Relaxed structures: Fm-3m NdN(100) on Fm-3m LaN(100)

1 cell of NdN(100) on 1 of LaN(100), with [01-1] along [011]; the film is strained by +2.8% and +2.8% in the plane and −1.3% along its normal. The learned potential PET-MAD placed the film on the substrate, for up to three pairs of terminations. DFT then relaxed up to 6 Å on each side of the interface, with the rest of the substrate held and the rest of the film rigid, and the same atoms of each slab alone.

The interface (9 La, 18 N and 9 Nd atoms), relaxed in r2SCAN+rVV10:
36
Lattice="3.7406 0 0 0 3.7406 0 0 0 57.6" pbc="T T F"
La 0.002 0.002 6.838
N 1.864 1.858 6.932
N 3.737 0.003 9.284
La 1.873 1.87 9.365
La 0 0 11.96
N 1.87 1.87 11.96
N 0 0 14.605
La 1.87 1.87 14.605
La 0 0 17.25
N 1.87 1.87 17.25
N 0 0 19.895
La 1.87 1.87 19.895
La 0 0 22.54
N 1.87 1.87 22.54
N 3.734 0.032 25.161
La 1.873 1.855 25.172
N 1.864 1.899 27.837
La 0.004 3.719 27.822
N 3.734 0.03 30.402
Nd 1.874 1.85 30.403
N 1.865 1.891 32.931
Nd 0.002 3.726 32.934
Nd 1.87 1.87 35.471
N 3.74 3.74 35.471
N 1.87 1.87 38.009
Nd 3.74 3.74 38.009
Nd 1.87 1.87 40.546
N 3.74 3.74 40.546
N 1.87 1.87 43.084
Nd 3.74 3.74 43.084
Nd 1.87 1.87 45.622
N 3.74 3.74 45.622
Nd 0.003 0.001 48.238
N 1.864 1.871 48.328
N 3.734 3.73 50.668
Nd 1.871 1.872 50.764

The strained slab of Fm-3m NdN(100) alone (9 N and 9 Nd atoms), relaxed in r2SCAN+rVV10:
18
Lattice="3.7406 0 0 0 3.7406 0 0 0 33.6" pbc="T T F"
Nd 1.927 1.867 6.716
N 3.602 3.736 6.794
N 1.874 1.868 9.126
Nd 0.014 3.737 9.174
Nd 1.87 1.867 11.727
N 3.74 3.737 11.727
N 1.87 1.867 14.265
Nd 3.74 3.737 14.265
Nd 1.87 1.867 16.802
N 3.74 3.737 16.802
N 1.87 1.867 19.34
Nd 3.74 3.737 19.34
Nd 1.87 1.867 21.878
N 3.74 3.737 21.878
Nd 0.003 3.738 24.494
N 1.863 1.868 24.584
N 3.734 3.727 26.924
Nd 1.871 1.869 27.02
